Relaxed structures: I4/mmm Pt2Si(100) on P-3m1 CaMg2Sb2(0001)

4 cells of Pt2Si(100) on 5 of CaMg2Sb2(0001), with [010] along [1-100]; the film is strained by +2.3% and −2.4% in the plane and +0.5% along its normal. The learned potential PET-MAD placed the film on the substrate, for up to three pairs of terminations. DFT then relaxed up to 6 Å on each side of the interface, with the rest of the substrate held and the rest of the film rigid, and the same atoms of each slab alone.

The interface (15 Ca, 30 Mg, 48 Pt, 30 Sb and 24 Si atoms), relaxed in r2SCAN+rVV10:
147
Lattice="0 8.0572 0 -11.6295 -4.0286 0 0 0 46.08" pbc="T T F"
Mg -9.306 -2.681 7.019
Mg -6.981 1.347 7.019
Mg -2.329 1.347 7.019
Mg -4.655 5.376 7.019
Mg -0.003 5.376 7.019
Sb -6.979 -1.34 7.614
Sb -9.305 2.689 7.614
Sb -4.653 2.689 7.614
Sb -0.001 2.689 7.614
Sb -2.327 6.717 7.614
Ca -11.626 -4.027 9.57
Ca -9.3 0.002 9.57
Ca -4.648 0.002 9.57
Ca -6.974 4.031 9.57
Ca -2.322 4.031 9.57
Sb -9.304 -2.686 11.397
Sb -6.978 1.343 11.397
Sb -2.326 1.343 11.397
Sb -4.652 5.371 11.397
Sb 0 5.371 11.397
Mg -6.978 -1.343 12.324
Mg -9.304 2.686 12.324
Mg -4.652 2.686 12.324
Mg 0 2.686 12.324
Mg -2.326 6.714 12.324
Mg -9.304 -2.686 14.302
Mg -6.978 1.343 14.302
Mg -2.326 1.343 14.302
Mg -4.652 5.371 14.302
Mg 0 5.371 14.302
Sb -6.978 -1.343 15.23
Sb -9.304 2.686 15.23
Sb -4.652 2.686 15.23
Sb 0 2.686 15.23
Sb -2.326 6.714 15.23
Ca -9.304 0 17.082
Ca -4.652 0 17.082
Ca 0 0 17.082
Ca -6.978 4.029 17.082
Ca -2.326 4.029 17.082
Sb -9.304 -2.686 18.935
Sb -6.978 1.343 18.935
Sb -2.326 1.343 18.935
Sb -4.652 5.371 18.935
Sb 0 5.371 18.935
Mg -6.978 -1.343 19.862
Mg -9.304 2.686 19.862
Mg -4.652 2.686 19.862
Mg 0 2.686 19.862
Mg -2.326 6.714 19.862
Mg -9.304 -2.686 21.84
Mg -6.978 1.343 21.84
Mg -2.326 1.343 21.84
Mg -4.652 5.371 21.84
Mg 0 5.371 21.84
Sb -0.008 2.679 22.746
Sb -6.983 -1.348 22.758
Sb -9.301 2.683 22.777
Sb -4.654 2.678 22.798
Sb -2.325 6.711 22.759
Ca -11.619 -4.016 24.633
Ca -4.658 -0.141 24.591
Ca -9.369 -0.044 24.613
Ca -2.3 4.048 24.562
Ca -6.976 4.088 24.629
Sb -9.333 -2.634 26.323
Sb -6.999 1.242 26.275
Sb -2.328 1.293 26.273
Sb -0.043 5.381 26.352
Sb -4.629 5.368 26.686
Mg -4.699 2.541 26.798
Mg -9.176 2.746 27.017
Mg -7.598 -0.957 27.905
Mg -1.848 7.091 27.864
Mg -1.67 3.347 28.012
Pt -6.22 1.206 29.013
Pt -3.254 1.215 29.023
Pt -9.128 -2.877 29.069
Pt -0.314 5.249 29.147
Si -4.76 -0.733 29.232
Pt -9.179 1.191 29.249
Pt -0.323 1.211 29.223
Pt -3.303 5.22 29.179
Pt -6.089 5.264 29.166
Si -10.499 -0.848 29.256
Si -10.574 3.233 29.35
Si -4.739 3.186 29.389
Pt -3.285 -0.765 31.142
Si -7.633 1.216 31.09
Si -1.825 1.216 31.102
Si -7.63 5.244 31.058
Si -1.828 5.25 31.112
Pt -9.055 -0.844 31.185
Pt -6.21 -0.768 31.157
Pt -6.24 3.216 31.178
Pt -3.217 3.208 31.186
Pt -9.07 3.263 31.191
Pt -0.355 3.259 31.178
Pt -0.422 7.237 31.209
Pt -9.094 -2.811 33.134
Si -10.54 -0.799 33.136
Si -4.735 -0.794 33.121
Pt -9.085 1.22 33.095
Pt -6.181 1.218 33.116
Pt -3.283 1.218 33.117
Pt -0.374 1.222 33.103
Si -10.545 3.234 33.137
Si -4.738 3.237 33.119
Pt -0.367 5.243 33.135
Pt -6.197 5.255 33.098
Pt -3.285 5.256 33.102
Pt -9.091 -0.791 35.084
Pt -6.189 -0.792 35.084
Pt -3.276 -0.791 35.084
Si -7.64 1.224 35.095
Si -1.825 1.224 35.095
Pt -9.091 3.237 35.084
Pt -6.189 3.237 35.084
Pt -3.276 3.237 35.084
Pt -0.374 3.237 35.084
Si -7.64 5.253 35.095
Si -1.825 5.253 35.095
Pt -0.374 7.265 35.084
Pt -9.113 -2.807 37.03
Pt -9.113 1.221 37.03
Pt -6.168 1.222 37.03
Pt -3.298 1.221 37.03
Pt -0.353 1.222 37.03
Pt -3.298 5.25 37.03
Pt -6.168 5.25 37.03
Pt -0.353 5.25 37.03
Si -10.545 -0.792 37.133
Si -4.73 -0.792 37.133
Si -10.545 3.237 37.133
Si -4.73 3.237 37.133
Pt -9.014 -0.795 38.955
Pt -6.256 -0.793 38.954
Pt -3.2 -0.794 38.955
Pt -9.014 3.234 38.955
Pt -6.256 3.236 38.954
Pt -3.2 3.234 38.955
Pt -0.441 3.236 38.954
Pt -0.441 7.264 38.954
Si -7.637 1.223 39.063
Si -1.822 1.223 39.063
Si -7.637 5.251 39.063
Si -1.822 5.251 39.063

The strained slab of I4/mmm Pt2Si(100) alone (48 Pt and 24 Si atoms), relaxed in r2SCAN+rVV10:
72
Lattice="0 8.0572 0 -11.6295 -4.0286 0 0 0 23.04" pbc="T T F"
Si -10.56 -0.806 6.522
Si -4.745 -0.805 6.522
Si -10.56 3.223 6.522
Si -4.745 3.223 6.522
Pt -9.211 -2.821 6.669
Pt -9.211 1.208 6.669
Pt -6.095 1.21 6.669
Pt -3.396 1.208 6.669
Pt -0.28 1.21 6.669
Pt -6.095 5.238 6.669
Pt -3.396 5.236 6.669
Pt -0.28 5.238 6.669
Si -7.653 1.209 8.491
Si -1.838 1.209 8.491
Si -7.653 5.237 8.491
Si -1.838 5.237 8.491
Pt -9.086 -0.803 8.581
Pt -6.22 -0.808 8.581
Pt -3.272 -0.803 8.581
Pt -9.086 3.226 8.581
Pt -6.22 3.22 8.581
Pt -3.272 3.226 8.581
Pt -0.405 3.22 8.581
Pt -0.405 7.249 8.581
Pt -9.104 -2.822 10.53
Si -10.561 -0.806 10.513
Si -4.746 -0.806 10.513
Pt -9.104 1.207 10.53
Pt -6.203 1.211 10.53
Pt -3.289 1.207 10.53
Pt -0.388 1.211 10.53
Si -10.561 3.223 10.513
Si -4.746 3.223 10.513
Pt -6.203 5.239 10.53
Pt -3.289 5.235 10.53
Pt -0.388 5.239 10.53
Pt -9.105 -0.805 12.5
Pt -6.202 -0.806 12.501
Pt -3.29 -0.805 12.5
Si -7.653 1.21 12.511
Si -1.839 1.21 12.511
Pt -9.105 3.223 12.5
Pt -6.202 3.223 12.501
Pt -3.29 3.223 12.5
Pt -0.388 3.223 12.501
Si -7.653 5.239 12.511
Si -1.839 5.239 12.511
Pt -0.388 7.251 12.501
Pt -9.126 -2.821 14.446
Pt -9.126 1.207 14.446
Pt -6.181 1.208 14.446
Pt -3.311 1.207 14.446
Pt -0.366 1.208 14.446
Pt -6.181 5.236 14.446
Pt -3.311 5.236 14.446
Pt -0.366 5.236 14.446
Si -10.559 -0.806 14.549
Si -4.744 -0.806 14.549
Si -10.559 3.223 14.549
Si -4.744 3.223 14.549
Pt -9.028 -0.809 16.371
Pt -6.269 -0.807 16.371
Pt -3.213 -0.809 16.371
Pt -9.028 3.22 16.371
Pt -6.269 3.222 16.371
Pt -3.213 3.22 16.371
Pt -0.454 3.222 16.371
Pt -0.454 7.25 16.371
Si -7.651 1.209 16.479
Si -1.836 1.209 16.479
Si -7.651 5.237 16.479
Si -1.836 5.237 16.479
